Relaxed surfaces of Zr4SiC2 (P63/mmc)

Miller indices refer to the conventional cell with roughly a = 3.3 Å, c = 23.4 Å. A slab's termination, or an adsorbate's site, needn't be the most stable one. Unless it was free, the lattice is the bulk crystal's, which may come from another functional.

A (0001) slab with H added as an adsorbate (16 C, 1 H, 8 Si and 32 Zr atoms), relaxed in r2SCAN with the first 28 atoms held:
57
Lattice="6.649 0 0 -3.3245 5.7582 0 0 0 36.5588" pbc="T T F"
Zr 0 1.919 6.271
Zr 3.325 1.919 6.271
Zr -1.662 4.799 6.271
Zr 1.662 4.799 6.271
C 1.662 0.96 7.502
C 4.987 0.96 7.502
C 0 3.839 7.502
C 3.325 3.839 7.502
Zr 0 0 8.803
Zr 3.325 0 8.803
Zr -1.662 2.879 8.803
Zr 1.662 2.879 8.803
Si 0 1.919 10.92
Si 3.325 1.919 10.92
Si -1.662 4.799 10.92
Si 1.662 4.799 10.92
Zr 0 0 13.046
Zr 3.325 0 13.046
Zr -1.662 2.879 13.046
Zr 1.662 2.879 13.046
C 1.662 0.96 14.321
C 4.987 0.96 14.321
C 0 3.839 14.321
C 3.325 3.839 14.321
Zr 0 1.919 15.592
Zr 3.325 1.919 15.592
Zr -1.662 4.799 15.592
Zr 1.662 4.799 15.592
Zr 1.66 0.958 18.465
Zr 4.989 0.958 18.465
Zr 0 3.839 18.46
Zr 3.325 3.841 18.465
C 0 1.917 19.734
C 3.325 1.919 19.73
C -1.664 4.8 19.734
C 1.664 4.8 19.734
Zr 0 0 21.025
Zr 3.325 0 21.012
Zr -1.662 2.879 21.012
Zr 1.662 2.879 21.012
Si 1.68 0.97 23.139
Si 4.969 0.97 23.139
Si 0 3.839 23.14
Si 3.325 3.818 23.139
Zr 0 0 25.249
Zr 3.325 0.008 25.26
Zr 1.669 2.875 25.26
Zr 4.98 2.875 25.26
C 3.325 1.919 26.544
C 0 1.919 26.566
C -1.662 4.799 26.566
C 1.662 4.799 26.566
Zr 1.663 0.96 27.795
Zr 4.986 0.96 27.795
Zr 0 3.839 27.787
Zr 3.325 3.838 27.795
H 0 0 28.777

A (0001) slab with H added as an adsorbate (16 C, 1 H, 8 Si and 32 Zr atoms), relaxed in r2SCAN with the first 28 atoms held:
57
Lattice="6.649 0 0 -3.3245 5.7582 0 0 0 36.5588" pbc="T T F"
Zr 0 1.919 6.271
Zr 3.325 1.919 6.271
Zr -1.662 4.799 6.271
Zr 1.662 4.799 6.271
C 1.662 0.96 7.502
C 4.987 0.96 7.502
C 0 3.839 7.502
C 3.325 3.839 7.502
Zr 0 0 8.803
Zr 3.325 0 8.803
Zr -1.662 2.879 8.803
Zr 1.662 2.879 8.803
Si 0 1.919 10.92
Si 3.325 1.919 10.92
Si -1.662 4.799 10.92
Si 1.662 4.799 10.92
Zr 0 0 13.046
Zr 3.325 0 13.046
Zr -1.662 2.879 13.046
Zr 1.662 2.879 13.046
C 1.662 0.96 14.321
C 4.987 0.96 14.321
C 0 3.839 14.321
C 3.325 3.839 14.321
Zr 0 1.919 15.592
Zr 3.325 1.919 15.592
Zr -1.662 4.799 15.592
Zr 1.662 4.799 15.592
Zr 1.667 0.962 18.46
Zr 4.982 0.962 18.46
Zr 0 3.839 18.465
Zr 3.325 3.833 18.46
C 0 1.928 19.728
C -1.655 4.794 19.728
C 1.655 4.794 19.728
C 3.325 1.919 19.752
Zr 0 0 20.979
Zr 3.325 0.002 21.025
Zr 1.664 2.878 21.025
Zr 4.985 2.878 21.025
Si 1.571 0.907 23.138
Si 5.078 0.907 23.138
Si 0 3.839 23.126
Si 3.325 3.944 23.138
Zr -1.658 2.881 25.231
Zr 1.658 2.881 25.231
Zr 0 5.754 25.231
Zr 0 0 25.302
C 3.325 1.919 26.451
C 0 1.922 26.575
C -1.66 4.797 26.575
C 1.66 4.797 26.575
Zr 1.719 0.993 27.798
Zr 4.93 0.993 27.798
Zr 0 3.839 27.773
Zr 3.325 3.773 27.798
H 3.325 1.919 28.978

A (0001) slab (16 C, 8 Si and 32 Zr atoms), relaxed in r2SCAN with the first 28 atoms held:
56
Lattice="6.649 0 0 -3.3245 5.7582 0 0 0 36.5588" pbc="T T F"
Zr 0 1.919 6.271
Zr 3.325 1.919 6.271
Zr -1.662 4.799 6.271
Zr 1.662 4.799 6.271
C 1.662 0.96 7.502
C 4.987 0.96 7.502
C 0 3.839 7.502
C 3.325 3.839 7.502
Zr 0 0 8.803
Zr 3.325 0 8.803
Zr -1.662 2.879 8.803
Zr 1.662 2.879 8.803
Si 0 1.919 10.92
Si 3.325 1.919 10.92
Si -1.662 4.799 10.92
Si 1.662 4.799 10.92
Zr 0 0 13.046
Zr 3.325 0 13.046
Zr -1.662 2.879 13.046
Zr 1.662 2.879 13.046
C 1.662 0.96 14.321
C 4.987 0.96 14.321
C 0 3.839 14.321
C 3.325 3.839 14.321
Zr 0 1.919 15.592
Zr 3.325 1.919 15.592
Zr -1.662 4.799 15.592
Zr 1.662 4.799 15.592
Zr 1.662 0.96 18.461
Zr 4.987 0.96 18.461
Zr 0 3.839 18.462
Zr 3.325 3.839 18.461
C 0 1.919 19.732
C 3.325 1.919 19.731
C -1.662 4.799 19.732
C 1.662 4.799 19.732
Zr 0 0 21.012
Zr 3.325 0 21.011
Zr -1.662 2.879 21.011
Zr 1.662 2.879 21.011
Si 1.666 0.962 23.135
Si 4.983 0.962 23.135
Si 0 3.839 23.134
Si 3.325 3.834 23.135
Zr 0 0 25.251
Zr 3.325 0 25.253
Zr -1.662 2.879 25.253
Zr 1.662 2.879 25.253
C 0 1.919 26.553
C 3.325 1.919 26.559
C -1.663 4.799 26.553
C 1.663 4.799 26.553
Zr 1.662 0.959 27.786
Zr 4.987 0.959 27.786
Zr 0 3.839 27.786
Zr 3.325 3.839 27.786
